Tetragonal Rh2ZnIn5 from first principles

The starting structure is a guess, made by putting other elements into another crystal's structure, and relaxing or resizing it with learned potentials.

How was it computed?
The geometry is from r2SCAN (our DFT code, 500 eV cutoff) under symmetry constraints. Values from PBEsol (our DFT code) and the machine-learned potential PET-OMAD-S follow a separate relaxation.

Computing times, on virtual CPUs of a shared AMD EPYC server
Method | k-points | One run
r2SCAN (our DFT code) | 5×5×5 | 2 min on 1 CPU
r2SCAN (VASP) | 5×5×5 | not given
PBEsol (our DFT code) | 5×5×5 | 59 s on 1 CPU
r2SCAN+rVV10 (our DFT code) | 5×5×5 | 43 s on 2 CPUs
HSE06 (our DFT code) | 5×5×5 | 3.2 min on 12 CPUs
HSE03 (our DFT code) | 5×5×5 | 3 min on 12 CPUs
PET-OMAD-S | n/a | under 1 s on 1 CPU
One run is the wall time to compute the 16-atom cell from scratch, at fixed geometry with those k-points, plus any analysis of its bands, orbitals and charges, which differs between methods.

The density of states is a broadened average over interpolated bands, and can be 20% or more from the value at the Fermi level itself.

Where are the atoms?
The crystal is tetragonal (P42/m). Its primitive cell in extended XYZ format, in Å:
16
Lattice="6.9026 0 0 0 6.9026 0 0 0 7.2036" pbc="T T T"
Zn 0 0 0
Zn 0 0 3.602
Rh 1.067 2.361 0
Rh 5.835 4.541 0
Rh 4.541 1.067 3.602
Rh 2.361 5.835 3.602
In 3.451 3.451 0
In 3.451 3.451 3.602
In 1.014 4.627 1.696
In 5.888 2.276 5.508
In 2.276 1.014 5.298
In 4.627 5.888 1.906
In 5.888 2.276 1.696
In 1.014 4.627 5.508
In 4.627 5.888 5.298
In 2.276 1.014 1.906

What does the calculation predict?
Formation energy (eV/atom): r2SCAN gives −0.392, PBEsol gives −0.316, PET-OMAD-S gives −0.318
Volume per atom (Å³): r2SCAN gives 21.45, PBEsol gives 21.04, PET-OMAD-S gives 21.01
Bulk modulus (GPa): PBEsol gives 95, PET-OMAD-S gives 92
Density of states within 0.4 eV of E_F (states/eV per atom): r2SCAN gives 0.31, PBEsol gives 0.33
Shear modulus (GPa): PBEsol gives 45, PET-OMAD-S gives 42
Debye temperature from elasticity (K): PBEsol gives 281, PET-OMAD-S gives 270

It has no band gap in r2SCAN, and the states at the Fermi level are mainly In p and Rh d. It has none in HSE06 or HSE03 either.

What is known of its stability?
At 0 K, PBEsol finds no imaginary vibration at the zone centre.